Relaxed point defects in MgGa2Te2Se2 (C2)

Each is one defect in a periodic cell, named by the atoms that it adds and removes. Nearby atoms may have rearranged, and its site needn't be the most stable one. Unless it was free, the lattice is the bulk crystal's, which may come from another functional.

One Se vacancy (Ga14Mg7Se13Te14, charge +2), relaxed in r2SCAN+rVV10:
48
Lattice="0 11.1351 0 8.6764 5.5676 4.2873 4.1234 0 -12.4219" pbc="T T T"
Ga 6.292 8.7 -10.322
Se 4.152 9.82 -10.21
Se 8.486 4.197 -10.136
Te 10.579 7.329 -8.366
Te 6.242 12.928 -8.415
Mg 8.491 11.222 -8.257
Ga 4.216 11.284 -8.274
Ga 8.518 5.666 -8.234
Te 6.486 7.301 -8.131
Te 10.783 12.866 -8.009
Mg 4.19 5.923 -7.679
Se 4.179 9.814 -6.341
Se 8.534 4.273 -6.24
Ga 6.431 3.035 -6.125
Ga 10.079 8.214 -6.037
Se 8.411 9.882 -6.006
Se 4.269 4.169 -5.915
Te 2.042 1.697 -4.306
Te 6.309 7.294 -4.198
Te 10.617 12.804 -4.215
Mg 4.273 11.149 -4.111
Mg 8.514 5.591 -3.981
Ga 4.265 5.696 -4.01
Te 2.166 7.273 -4.029
Ga 8.529 11.245 -3.967
Te 6.483 12.848 -3.892
Te 10.786 7.334 -3.78
Ga 2.159 3.023 -2.071
Se 4.257 4.224 -2.1
Se 8.576 9.743 -2.085
Ga 6.412 8.623 -1.95
Ga 10.731 14.201 -1.966
Se 4.326 9.858 -1.877
Se 8.605 15.351 -1.816
Te 2.261 7.395 -0.176
Te 6.393 12.875 -0.08
Mg 0.009 0.033 0.003
Mg 8.614 11.172 0.039
Mg 4.368 5.554 0.092
Ga 8.647 5.7 0.115
Ga 4.299 11.335 0.058
Te 2.175 1.761 0.197
Te 6.556 7.264 0.266
Se 4.304 9.854 1.989
Ga 6.509 14.212 2.14
Se 8.616 15.399 2.081
Se 8.675 9.801 2.281
Ga 8.813 11.678 3.684

One Se vacancy (Ga14Mg7Se13Te14, charge -2), relaxed in r2SCAN+rVV10:
48
Lattice="0 11.1351 0 8.6764 5.5676 4.2873 4.1234 0 -12.4219" pbc="T T T"
Ga 4.397 5.55 -11.886
Ga 6.355 8.597 -10.39
Se 8.604 4.395 -10.158
Se 4.232 9.823 -10.227
Mg 4.028 5.225 -8.931
Te 6.184 12.872 -8.43
Te 6.22 7.05 -8.279
Ga 8.544 5.834 -8.163
Ga 4.117 11.239 -8.242
Mg 12.719 5.7 -8.088
Te 10.584 7.478 -8.073
Mg 8.502 11.237 -8.123
Te 10.796 12.767 -8.058
Se 8.431 4.242 -6.302
Se 4.215 9.75 -6.297
Ga 6.282 3.107 -6.218
Se 4.216 4.35 -6.223
Ga 2.091 8.545 -6.247
Se 8.428 9.804 -5.957
Ga 10.869 9.004 -5.717
Te 2.036 1.758 -4.313
Te 6.344 7.243 -4.251
Ga 4.231 5.696 -4.182
Te 10.637 12.826 -4.235
Mg 4.248 11.195 -4.138
Ga 8.478 11.342 -4.11
Mg 8.484 5.429 -4.011
Te 2.14 7.246 -4.004
Te 6.41 12.952 -3.95
Te 10.64 7.064 -3.767
Se 4.244 4.282 -2.184
Ga 2.105 3.077 -2.058
Se 8.526 9.903 -2.116
Ga 6.461 8.63 -2.019
Se 4.372 9.893 -1.899
Se 8.622 15.299 -1.746
Te 2.153 7.423 -0.262
Te 6.4 12.859 -0.054
Mg 4.303 5.711 0.018
Ga 8.647 5.727 0.136
Ga 4.316 11.306 0.117
Te 2.215 1.757 0.195
Te 6.566 7.335 0.247
Mg 8.586 11.107 0.214
Se 4.314 9.862 2.074
Se 8.616 15.457 2.122
Ga 6.512 14.183 2.222
Se 8.776 9.903 2.471

One Se vacancy (Ga14Mg7Se13Te14, charge +1, atomic moments summing to 0.5 μB), relaxed in r2SCAN+rVV10:
48
Lattice="0 11.1351 0 8.6764 5.5676 4.2873 4.1234 0 -12.4219" pbc="T T T"
Ga 4.202 5.649 -12.339
Ga 6.323 8.656 -10.388
Se 8.508 4.251 -10.18
Se 4.182 9.823 -10.222
Te 10.593 7.344 -8.379
Te 6.24 12.953 -8.447
Ga 8.519 5.69 -8.258
Ga 4.225 11.294 -8.297
Mg 8.496 11.253 -8.265
Te 6.483 7.321 -8.141
Te 10.752 12.842 -8.038
Mg 4.216 5.852 -7.851
Se 4.192 9.832 -6.352
Se 8.52 4.301 -6.255
Ga 6.426 3.055 -6.155
Ga 2.077 8.623 -6.249
Ga 10.129 8.26 -6.059
Se 4.275 4.213 -5.957
Se 8.419 9.889 -6.011
Te 2.052 1.693 -4.303
Te 6.318 7.302 -4.215
Te 10.635 12.831 -4.234
Mg 4.272 11.148 -4.105
Mg 8.517 5.601 -3.996
Ga 4.258 5.713 -4.022
Te 2.167 7.291 -4.018
Ga 8.545 11.272 -3.98
Te 6.482 12.863 -3.918
Te 10.788 7.342 -3.798
Ga 2.12 3.057 -2.076
Se 4.253 4.236 -2.116
Se 8.571 9.801 -2.07
Ga 6.43 8.635 -1.967
Se 4.323 9.841 -1.876
Se 8.63 15.364 -1.829
Te 2.099 7.333 -0.196
Te 6.396 12.879 -0.105
Mg 0.018 0.026 -0.015
Mg 4.306 5.643 0.054
Ga 8.644 5.708 0.117
Mg 8.608 11.181 0.136
Ga 4.311 11.331 0.057
Te 2.192 1.749 0.175
Te 6.552 7.277 0.248
Se 4.309 9.857 1.99
Se 8.612 15.394 2.065
Ga 6.506 14.17 2.154
Se 8.705 9.826 2.324

One Se vacancy (Ga14Mg7Se13Te14, charge -1, atomic moments summing to 0.6 μB), relaxed in r2SCAN+rVV10:
48
Lattice="0 11.1351 0 8.6764 5.5676 4.2873 4.1234 0 -12.4219" pbc="T T T"
Ga 4.172 5.512 -12.032
Ga 6.307 8.595 -10.346
Se 4.209 9.848 -10.215
Se 8.604 4.35 -10.12
Mg 4.042 5.237 -8.703
Te 6.231 12.908 -8.416
Te 6.226 7.046 -8.232
Te 10.604 7.441 -8.178
Ga 4.155 11.298 -8.249
Mg 12.755 5.67 -8.121
Ga 8.543 5.803 -8.142
Mg 8.479 11.22 -8.149
Te 10.743 12.806 -8.024
Se 4.195 9.792 -6.324
Ga 6.339 3.09 -6.162
Se 8.474 4.271 -6.238
Se 4.246 4.303 -6.141
Ga 10.976 9.017 -5.959
Se 8.563 9.786 -5.988
Te 2.031 1.741 -4.306
Te 6.319 7.326 -4.258
Ga 4.244 5.732 -4.164
Te 10.645 12.782 -4.206
Mg 4.224 11.151 -4.106
Ga 8.503 11.284 -4.09
Mg 8.549 5.634 -4.041
Te 2.141 7.278 -4.01
Te 6.425 12.87 -3.933
Te 10.76 7.271 -3.846
Se 4.248 4.286 -2.187
Ga 2.121 3.076 -2.062
Se 8.509 9.866 -2.091
Ga 6.417 8.631 -1.988
Ga 10.752 14.151 -1.971
Se 4.295 9.845 -1.851
Se 8.633 15.382 -1.839
Te 2.055 7.275 -0.157
Te 6.388 12.858 -0.061
Mg 4.303 5.646 0.048
Ga 8.637 5.722 0.117
Ga 4.293 11.304 0.118
Te 2.207 1.774 0.201
Te 6.541 7.306 0.248
Mg 8.592 11.135 0.192
Se 4.281 9.837 2.063
Se 8.635 15.425 2.091
Ga 6.531 14.175 2.202
Se 8.728 9.847 2.424

One Te vacancy (Ga14Mg7Se14Te13, charge +2), relaxed in r2SCAN+rVV10:
48
Lattice="0 11.1351 0 8.6764 5.5676 4.2873 4.1234 0 -12.4219" pbc="T T T"
Mg 4.129 11.11 -12.382
Se 4.068 4.281 -10.615
Ga 6.278 8.604 -10.296
Se 8.496 4.264 -10.114
Se 4.141 9.783 -10.128
Mg 4.842 5.026 -8.351
Te 10.611 7.274 -8.375
Te 6.254 12.955 -8.396
Mg 8.526 11.3 -8.328
Ga 4.173 11.355 -8.291
Ga 8.544 5.728 -8.173
Te 6.4 7.255 -8.051
Te 10.729 12.922 -7.948
Se 4.276 9.906 -6.282
Se 8.541 4.258 -6.204
Se 8.598 9.835 -6.157
Ga 6.444 3.041 -6.097
Ga 10.711 8.557 -6.128
Se 4.285 4.176 -5.998
Ga 2.145 9.063 -5.763
Te 1.969 1.767 -4.293
Te 6.323 7.307 -4.248
Ga 4.294 5.704 -4.105
Ga 8.061 10.87 -4.142
Mg 8.585 5.676 -4.048
Te 2.131 7.203 -4.048
Mg 4.243 11.311 -4.027
Te 10.781 7.368 -3.83
Te 6.576 12.902 -3.817
Se 4.236 4.247 -2.161
Se 8.522 9.706 -2.136
Ga 2.087 3.079 -2.035
Ga 6.332 8.549 -1.965
Se 4.285 9.847 -1.912
Se 8.635 15.431 -1.825
Te 2.09 7.333 -0.156
Te 6.339 12.881 -0.056
Mg 8.505 11.165 0.047
Mg 4.254 5.577 0.076
Ga 4.266 11.293 0.054
Te 2.185 1.721 0.189
Ga 8.559 5.776 0.192
Te 6.449 7.295 0.289
Se 4.264 9.826 1.998
Se 8.606 15.387 2.064
Ga 6.485 14.198 2.202
Se 8.663 9.865 2.276
Ga 8.671 11.364 4.185

One Te vacancy (Ga14Mg7Se14Te13, charge -2), relaxed in r2SCAN+rVV10:
48
Lattice="0 11.1351 0 8.6764 5.5676 4.2873 4.1234 0 -12.4219" pbc="T T T"
Se 3.942 4.439 -10.328
Ga 6.211 8.599 -10.277
Se 8.471 4.293 -10.153
Se 4.117 9.848 -10.142
Te 10.526 7.282 -8.377
Te 6.278 12.98 -8.448
Ga 8.378 5.775 -8.197
Ga 4.242 11.366 -8.192
Mg 12.711 5.553 -8.118
Mg 3.378 5.955 -8.13
Te 6.165 7.182 -8.12
Mg 8.382 11.145 -8.149
Ga 12.762 11.296 -8.096
Te 10.637 12.838 -7.966
Ga 2.446 8.315 -6.675
Se 8.469 4.331 -6.255
Se 4.388 9.986 -6.255
Ga 6.354 3.095 -6.13
Se 4.24 4.344 -6.058
Ga 10.589 8.632 -6.142
Se 8.452 9.715 -6.036
Te 2.091 1.67 -4.259
Te 6.33 7.232 -4.155
Te 2.216 7.309 -4.063
Mg 4.495 11.299 -4.064
Ga 9.217 11.259 -4.142
Mg 8.573 5.568 -3.955
Ga 4.216 5.686 -4.038
Te 6.816 12.845 -3.985
Te 10.766 7.314 -3.884
Se 4.228 4.178 -2.105
Ga 2.091 3.017 -2.034
Ga 6.462 8.634 -1.95
Se 8.502 9.865 -2.049
Se 4.326 9.85 -1.886
Se 8.885 15.248 -1.876
Te 2.051 7.3 -0.136
Mg 4.294 5.609 0.046
Ga 8.716 5.587 0.026
Te 6.375 12.831 -0.022
Mg 8.694 11.193 0.123
Ga 4.278 11.271 0.087
Te 2.139 1.681 0.209
Te 6.586 7.179 0.217
Se 4.223 9.803 2.035
Se 8.57 15.35 2.083
Ga 6.437 14.186 2.208
Se 8.674 9.837 2.363

One Te vacancy (Ga14Mg7Se14Te13, charge +1, atomic moments summing to 0.5 μB), relaxed in r2SCAN+rVV10:
48
Lattice="0 11.1351 0 8.6764 5.5676 4.2873 4.1234 0 -12.4219" pbc="T T T"
Mg 4.134 11.077 -12.386
Se 4.106 4.271 -10.646
Ga 6.276 8.612 -10.286
Se 8.489 4.259 -10.119
Se 4.141 9.791 -10.114
Mg 4.871 4.983 -8.372
Te 10.652 7.253 -8.377
Te 6.266 12.977 -8.369
Mg 8.53 11.281 -8.314
Ga 4.179 11.385 -8.287
Ga 8.561 5.748 -8.19
Te 6.396 7.24 -8.065
Te 10.724 12.931 -7.946
Se 4.314 9.966 -6.263
Se 8.542 4.293 -6.228
Ga 10.704 8.601 -6.157
Se 8.642 9.832 -6.222
Ga 6.441 3.06 -6.049
Se 4.272 4.187 -6.018
Ga 2.19 9.11 -5.73
Te 2.007 1.742 -4.277
Te 6.321 7.3 -4.204
Ga 7.478 10.538 -4.212
Ga 4.301 5.691 -4.11
Mg 8.591 5.682 -4.056
Te 2.141 7.196 -4.072
Mg 4.406 11.399 -3.998
Te 10.785 7.391 -3.854
Te 6.687 13.035 -3.777
Se 4.196 4.258 -2.144
Se 8.496 9.707 -2.126
Ga 2.063 3.076 -2.038
Ga 6.376 8.548 -1.899
Se 4.308 9.851 -1.924
Se 8.67 15.449 -1.816
Te 2.09 7.356 -0.155
Mg 8.512 11.153 0.003
Ga 4.26 11.281 0.036
Te 6.335 12.876 -0.049
Mg 4.238 5.576 0.081
Te 2.177 1.706 0.185
Ga 8.586 5.772 0.207
Te 6.447 7.248 0.324
Se 4.264 9.832 1.993
Se 8.617 15.356 2.063
Ga 6.48 14.193 2.201
Se 8.653 9.89 2.263
Ga 8.672 11.378 4.182

One Mg vacancy (Ga14Mg6Se14Te14, charge -1, atomic moments summing to 0.6 μB), relaxed in r2SCAN+rVV10:
48
Lattice="0 11.1351 0 8.6764 5.5676 4.2873 4.1234 0 -12.4219" pbc="T T T"
Se 4.111 4.262 -10.489
Ga 6.239 8.714 -10.299
Se 4.2 9.962 -10.301
Se 8.475 4.24 -10.174
Te 6.264 12.854 -8.396
Mg 4.21 5.608 -8.279
Ga 8.524 5.754 -8.253
Ga 4.192 11.242 -8.29
Te 10.799 7.001 -8.188
Mg 8.513 11.19 -8.21
Te 6.423 7.307 -8.095
Te 10.715 12.885 -8.043
Se 8.462 4.287 -6.274
Se 4.172 9.824 -6.293
Ga 6.366 3.07 -6.167
Ga 10.682 8.58 -6.141
Se 4.244 4.278 -6.047
Se 8.569 9.811 -6.008
Te 2.006 1.718 -4.306
Te 6.32 7.278 -4.202
Te 10.667 12.883 -4.187
Ga 4.219 5.714 -4.07
Mg 4.234 11.187 -4.089
Ga 8.584 11.294 -4.072
Mg 8.57 5.608 -4.048
Te 2.13 7.301 -3.964
Te 6.479 12.855 -3.938
Te 10.786 7.287 -3.849
Se 4.213 4.239 -2.126
Se 8.556 9.855 -2.094
Ga 2.107 2.988 -1.998
Ga 6.437 8.642 -1.971
Se 4.343 9.852 -1.872
Ga 10.734 14.189 -1.924
Se 8.625 15.39 -1.844
Te 2.072 7.326 -0.109
Te 6.372 12.871 -0.052
Ga 0.002 5.742 -0.006
Te 2.032 1.477 0.102
Mg 4.282 5.631 0.074
Ga 4.279 11.315 0.107
Ga 8.622 5.658 0.161
Mg 8.587 11.173 0.151
Te 6.541 7.279 0.251
Se 4.316 9.801 2.033
Ga 6.549 14.28 2.157
Se 8.593 15.509 2.158
Se 8.68 9.812 2.356

One Ga vacancy (Ga13Mg7Se14Te14, charge -3), relaxed in r2SCAN+rVV10:
48
Lattice="0 11.1351 0 8.6764 5.5676 4.2873 4.1234 0 -12.4219" pbc="T T T"
Ga 4.235 5.716 -12.313
Se 4.197 4.232 -10.542
Ga 6.32 8.632 -10.296
Se 8.452 4.197 -10.176
Se 4.232 9.842 -10.184
Mg 4.183 5.544 -8.422
Ga 8.59 5.754 -8.262
Te 6.272 12.78 -8.349
Te 10.524 7.342 -8.167
Ga 4.085 11.307 -8.187
Mg 12.629 5.652 -8.095
Te 6.402 7.24 -8.114
Mg 8.499 11.087 -8.022
Te 10.74 12.826 -8.041
Se 8.429 4.28 -6.274
Se 4.206 9.762 -6.264
Ga 6.344 3.06 -6.173
Ga 2.066 8.623 -6.213
Se 4.236 4.295 -6.084
Se 8.566 9.768 -5.908
Te 2.015 1.758 -4.335
Te 6.374 7.257 -4.22
Mg 8.721 5.648 -4.064
Ga 4.28 5.713 -4.109
Mg 4.261 11.206 -4.128
Ga 8.462 11.262 -4.147
Te 10.602 12.832 -4.131
Te 2.155 7.262 -3.99
Te 10.825 7.329 -4.003
Te 6.425 12.938 -3.891
Ga 2.094 3.042 -2.055
Se 4.211 4.282 -2.121
Se 8.507 9.873 -2.09
Ga 6.443 8.608 -1.987
Se 4.334 9.856 -1.908
Se 8.618 15.403 -1.821
Te 2.127 7.393 -0.173
Te 6.386 12.849 -0.061
Mg 4.272 5.633 0.104
Ga 8.616 5.733 0.129
Mg 8.604 11.153 0.133
Ga 4.286 11.286 0.081
Te 2.175 1.683 0.167
Te 6.518 7.312 0.279
Se 4.31 9.86 2.049
Se 8.6 15.405 2.078
Ga 6.471 14.194 2.185
Se 8.71 9.875 2.353

One Ga vacancy (Ga13Mg7Se14Te14, charge -2, atomic moments summing to 0.6 μB), relaxed in r2SCAN+rVV10:
48
Lattice="0 11.1351 0 8.6764 5.5676 4.2873 4.1234 0 -12.4219" pbc="T T T"
Ga 4.234 5.721 -12.334
Se 4.301 4.264 -10.537
Ga 6.366 8.611 -10.307
Se 4.252 9.781 -10.216
Se 8.495 4.266 -10.13
Mg 4.213 5.579 -8.42
Te 6.258 12.799 -8.375
Ga 4.108 11.293 -8.29
Ga 8.564 5.731 -8.163
Mg 12.739 5.62 -8.096
Te 6.433 7.282 -8.085
Mg 8.481 11.098 -8.023
Te 10.736 12.812 -8.021
Te 10.576 7.295 -7.789
Se 4.154 9.837 -6.317
Ga 6.296 3.029 -6.165
Se 8.402 4.215 -6.243
Se 4.207 4.287 -6.111
Se 8.492 9.795 -5.897
Te 2.016 1.725 -4.339
Te 10.783 7.318 -4.346
Te 6.329 7.275 -4.209
Mg 8.624 5.628 -4.074
Ga 4.243 5.71 -4.13
Mg 4.269 11.191 -4.116
Ga 8.465 11.271 -4.115
Te 10.605 12.827 -4.15
Te 2.148 7.293 -4.002
Te 6.415 12.93 -3.876
Ga 2.086 3.059 -2.077
Se 4.199 4.277 -2.148
Se 8.527 9.852 -2.077
Ga 6.446 8.625 -1.965
Ga 10.731 14.192 -1.955
Se 4.341 9.85 -1.892
Se 8.623 15.426 -1.838
Te 2.131 7.396 -0.192
Te 6.396 12.882 -0.047
Mg 4.253 5.616 0.085
Ga 8.609 5.727 0.127
Mg 8.603 11.166 0.139
Ga 4.321 11.289 0.083
Te 2.221 1.707 0.156
Te 6.508 7.28 0.286
Se 4.338 9.858 2.058
Se 8.593 15.424 2.089
Ga 6.477 14.192 2.217
Se 8.682 9.852 2.35

One interstitial Se atom (Ga14Mg7Se15Te14, charge -2), relaxed in r2SCAN+rVV10:
50
Lattice="0 11.1351 0 8.6764 5.5676 4.2873 4.1234 0 -12.4219" pbc="T T T"
Se 6.39 10.898 -11.243
Se 4.072 4.376 -10.439
Ga 6.849 8.671 -10.43
Se 8.531 4.335 -9.925
Se 3.733 9.563 -9.858
Mg 4.224 5.865 -8.376
Te 6.271 12.777 -8.387
Mg 8.548 11.093 -8.253
Te 10.807 7.185 -8.151
Ga 4.096 11.239 -8.25
Te 6.507 7.457 -8.135
Ga 8.582 5.824 -8.036
Te 10.725 12.849 -7.969
Mg 12.677 16.291 -7.83
Se 4.279 4.398 -6.256
Ga 6.318 3.046 -6.182
Se 4.097 9.898 -6.203
Se 8.427 4.293 -6.141
Ga 10.714 8.655 -5.993
Se 8.594 9.837 -5.978
Te 1.93 1.662 -4.294
Ga 4.309 5.892 -4.347
Te 6.393 7.456 -4.318
Te 10.485 12.826 -4.123
Mg 8.554 5.699 -3.984
Te 2.177 7.386 -4.035
Ga 8.463 11.215 -3.96
Mg 4.15 11.146 -3.929
Te 6.375 12.824 -3.911
Te 10.773 7.388 -3.737
Se 4.242 4.365 -2.554
Ga 2.041 3.319 -2.285
Se 8.467 9.811 -1.968
Ga 10.684 14.263 -1.958
Ga 6.403 8.494 -1.92
Se 8.551 15.4 -1.824
Se 4.378 9.797 -1.725
Te 2.195 7.187 -0.166
Ga 0.04 5.72 -0.064
Mg 4.022 5.044 -0.035
Mg 8.515 11.45 0.043
Te 6.184 12.979 -0.043
Te 2.397 2.698 0.073
Ga 8.55 5.66 0.186
Te 6.303 6.916 0.15
Ga 4.551 10.982 0.418
Se 8.561 10.013 2.136
Se 8.593 15.337 2.136
Se 5.119 9.484 2.259
Ga 6.446 14.201 2.259

One interstitial Se atom (Ga14Mg7Se15Te14, charge -1, atomic moments summing to 0.6 μB), loosely relaxed in r2SCAN+rVV10:
50
Lattice="0 11.1351 0 8.6764 5.5676 4.2873 4.1234 0 -12.4219" pbc="T T T"
Se 6.284 10.906 -11.3
Se 4.117 4.378 -10.508
Ga 6.793 8.677 -10.445
Se 8.517 4.348 -9.924
Se 3.817 9.539 -9.832
Mg 4.268 5.8 -8.354
Te 6.28 12.781 -8.386
Te 10.793 7.189 -8.196
Mg 8.55 11.103 -8.222
Ga 4.12 11.241 -8.217
Te 6.494 7.465 -8.136
Ga 8.561 5.845 -8.032
Te 10.71 12.899 -7.962
Mg 12.559 16.218 -7.857
Ga 6.352 3.048 -6.174
Se 4.292 4.366 -6.216
Se 4.117 9.892 -6.189
Se 8.458 4.303 -6.149
Ga 10.747 8.621 -6.021
Se 8.637 9.819 -5.972
Te 1.956 1.651 -4.258
Ga 4.298 5.874 -4.312
Te 6.382 7.441 -4.307
Te 10.541 12.803 -4.138
Mg 8.551 5.701 -3.981
Te 2.164 7.371 -4.029
Ga 8.501 11.212 -3.965
Mg 4.193 11.147 -3.931
Te 6.423 12.821 -3.919
Te 10.791 7.378 -3.752
Se 4.243 4.339 -2.499
Ga 2.035 3.338 -2.282
Se 8.484 9.814 -1.967
Ga 10.71 14.243 -1.964
Ga 6.414 8.508 -1.919
Se 8.579 15.39 -1.83
Se 4.368 9.783 -1.739
Te 2.216 7.175 -0.174
Te 6.132 13.002 -0.064
Mg 4.1 5.089 -0.006
Mg 8.489 11.451 0.029
Te 2.245 2.707 0.161
Ga 8.564 5.648 0.178
Te 6.347 6.958 0.175
Ga 4.482 11.003 0.377
Se 8.584 15.304 2.114
Se 5.045 9.536 2.232
Se 8.557 10.024 2.158
Ga 6.423 14.213 2.238
Ga 8.685 11.37 4.198

One interstitial Te atom (Ga14Mg7Se14Te15, charge -2), relaxed in r2SCAN+rVV10:
50
Lattice="0 11.1351 0 8.6764 5.5676 4.2873 4.1234 0 -12.4219" pbc="T T T"
Mg 4.156 11.144 -12.306
Te 5.901 4.727 -10.901
Ga 6.423 8.604 -10.358
Se 4.249 9.744 -10.148
Mg 4.336 5.509 -8.43
Te 6.228 12.768 -8.415
Ga 8.564 5.612 -8.278
Ga 4.154 11.192 -8.222
Te 10.564 7.234 -8.132
Te 6.527 7.293 -8.077
Mg 8.606 11.16 -8.074
Te 10.946 12.784 -7.999
Se 8.477 4.103 -6.354
Ga 6.332 2.995 -6.217
Se 4.182 9.778 -6.228
Se 4.258 4.243 -6.129
Se 7.962 9.807 -5.926
Se 11.498 10.077 -5.878
Ga 10.017 8.356 -5.803
Te 2.038 1.792 -4.284
Te 6.399 7.063 -4.222
Mg 4.297 11.294 -4.151
Ga 4.259 5.605 -4.095
Ga 8.547 11.299 -4.101
Te 10.674 12.861 -4.087
Mg 8.445 5.143 -3.992
Te 2.19 7.185 -3.977
Te 6.493 12.983 -3.889
Te 10.551 6.906 -3.707
Se 8.647 9.767 -2.192
Se 4.239 4.274 -2.063
Ga 6.55 8.538 -2.056
Ga 2.151 3.033 -1.985
Se 4.57 9.91 -2.023
Ga 10.703 14.19 -1.867
Se 8.56 15.307 -1.614
Te 2.245 7.892 -0.447
Ga 0.404 5.953 -0.196
Te 6.541 12.785 -0.042
Mg 8.692 11.024 0.055
Ga 4.464 11.211 0.06
Te 2.339 1.566 0.17
Mg 4.035 5.712 0.151
Ga 8.594 5.821 0.165
Te 6.451 7.298 0.239
Se 4.401 9.865 2.094
Se 8.796 15.541 2.093
Se 4.743 4.151 2.231
Ga 6.826 14.119 2.232
Se 8.75 9.839 2.319

One interstitial Te atom (Ga14Mg7Se14Te15, charge -1, atomic moments summing to 0.6 μB), relaxed in r2SCAN+rVV10:
50
Lattice="0 11.1351 0 8.6764 5.5676 4.2873 4.1234 0 -12.4219" pbc="T T T"
Mg 4.148 11.097 -12.331
Te 5.512 4.573 -10.75
Ga 6.444 8.622 -10.342
Se 4.264 9.721 -10.161
Te 6.258 12.744 -8.418
Mg 4.268 5.687 -8.279
Ga 8.523 5.66 -8.275
Te 10.596 7.232 -8.212
Ga 4.191 11.166 -8.224
Te 6.537 7.364 -8.054
Mg 8.612 11.136 -8.096
Te 10.897 12.813 -8.064
Se 8.478 4.129 -6.388
Ga 6.334 3.01 -6.239
Se 4.222 9.775 -6.218
Se 4.253 4.253 -6.107
Ga 2.061 8.65 -6.088
Ga 10.124 8.293 -5.874
Se 8.088 9.781 -5.918
Se 11.43 10.205 -5.783
Te 2.057 1.77 -4.296
Te 6.438 7.049 -4.205
Ga 4.286 5.609 -4.071
Mg 4.323 11.281 -4.129
Ga 8.577 11.314 -4.079
Te 10.63 12.991 -4.068
Mg 8.497 5.131 -4.001
Te 2.213 7.189 -3.947
Te 6.509 12.982 -3.918
Te 10.604 6.913 -3.737
Se 8.683 9.786 -2.177
Se 4.25 4.231 -2.064
Ga 6.595 8.539 -2.053
Ga 2.143 3.015 -2.009
Se 4.572 9.86 -2.018
Se 8.589 15.307 -1.613
Te 2.308 7.758 -0.385
Ga 0.377 5.959 -0.219
Te 6.506 12.805 -0.092
Ga 4.473 11.194 0.028
Te 2.33 1.521 0.125
Mg 4.147 5.684 0.1
Mg 8.686 11.068 0.059
Ga 8.636 5.792 0.179
Te 6.52 7.3 0.242
Se 4.423 9.853 2.062
Se 8.723 15.47 2.096
Se 4.542 4.201 2.202
Ga 6.674 14.159 2.159
Se 8.75 9.843 2.312

One interstitial Mg atom (Ga14Mg8Se14Te14, charge +2), loosely relaxed in r2SCAN+rVV10:
50
Lattice="0 11.1351 0 8.6764 5.5676 4.2873 4.1234 0 -12.4219" pbc="T T T"
Se 4.094 4.433 -10.471
Mg 6.339 3.151 -10.354
Ga 6.329 8.636 -10.36
Se 4.204 9.813 -10.237
Te 10.605 7.337 -8.381
Ga 4.117 11.205 -8.269
Mg 12.676 5.49 -8.181
Mg 4.149 5.754 -8.18
Ga 8.486 5.821 -8.163
Mg 8.657 11.05 -8.232
Te 6.338 12.653 -8.18
Te 6.413 7.37 -8.098
Te 10.725 12.891 -8.061
Se 8.527 4.269 -6.31
Se 4.161 9.781 -6.326
Ga 6.391 3.138 -6.077
Se 4.262 4.271 -6.082
Ga 10.702 8.563 -6.092
Se 8.631 9.805 -5.994
Te 2.052 1.736 -4.384
Te 6.365 7.3 -4.303
Te 10.609 12.938 -4.223
Mg 8.576 5.615 -4.063
Ga 4.269 5.763 -4.145
Mg 4.267 11.176 -4.141
Ga 8.588 11.313 -4.073
Te 2.154 7.288 -4.009
Te 6.482 12.859 -3.912
Te 10.822 7.307 -3.849
Ga 2.146 3.136 -2.201
Se 4.271 4.279 -2.205
Ga 6.519 8.627 -2.069
Se 8.616 9.844 -2.145
Se 4.381 9.785 -1.955
Ga 10.695 14.194 -1.939
Se 8.596 15.408 -1.855
Te 2.117 7.387 -0.219
Te 6.389 12.882 -0.178
Te 2.196 1.513 -0.105
Ga 0.066 5.821 -0.13
Mg 4.379 5.765 -0.105
Ga 4.43 11.209 -0.012
Ga 8.64 5.743 0.07
Mg 8.622 11.176 0.067
Te 6.601 7.363 0.206
Se 4.332 9.812 1.952
Se 8.577 15.38 1.999
Ga 6.513 14.123 2.08
Se 4.448 4.431 2.175
Se 8.687 9.83 2.31

One interstitial Mg atom (Ga14Mg8Se14Te14, charge +1, atomic moments summing to 0.6 μB), loosely relaxed in r2SCAN+rVV10:
50
Lattice="0 11.1351 0 8.6764 5.5676 4.2873 4.1234 0 -12.4219" pbc="T T T"
Mg 6.352 3.179 -10.373
Se 4.115 4.431 -10.446
Ga 6.325 8.628 -10.359
Se 4.196 9.813 -10.237
Te 10.553 7.325 -8.323
Ga 4.115 11.215 -8.278
Mg 12.633 5.487 -8.182
Mg 4.182 5.779 -8.197
Ga 8.387 5.857 -8.171
Mg 8.698 11.054 -8.23
Te 6.354 12.641 -8.204
Te 10.773 12.877 -8.115
Te 6.362 7.49 -8.025
Se 8.514 4.282 -6.319
Se 4.132 9.807 -6.309
Ga 6.402 3.122 -6.102
Se 4.274 4.271 -6.109
Ga 10.694 8.567 -6.044
Se 8.607 9.816 -5.985
Te 2.057 1.757 -4.381
Te 6.369 7.28 -4.296
Ga 4.27 5.739 -4.153
Te 10.604 12.939 -4.228
Mg 8.565 5.575 -4.061
Mg 4.257 11.191 -4.128
Ga 8.58 11.317 -4.073
Te 2.15 7.262 -4.032
Te 6.472 12.871 -3.918
Te 10.785 7.269 -3.805
Ga 2.151 3.118 -2.175
Se 4.265 4.288 -2.182
Se 8.634 9.812 -2.173
Ga 6.522 8.617 -2.067
Se 4.387 9.778 -1.963
Ga 10.681 14.2 -1.947
Se 8.579 15.404 -1.83
Te 2.134 7.462 -0.271
Te 6.443 12.794 -0.247
Te 2.194 1.483 -0.094
Ga 0.125 5.834 -0.111
Mg 4.339 5.775 -0.078
Ga 4.446 11.197 -0.008
Ga 8.648 5.753 0.09
Mg 8.646 11.107 0.064
Te 6.597 7.363 0.211
Se 4.333 9.809 1.959
Ga 6.53 14.128 2.003
Se 8.634 15.392 1.995
Se 4.439 4.446 2.166
Se 8.705 9.826 2.332
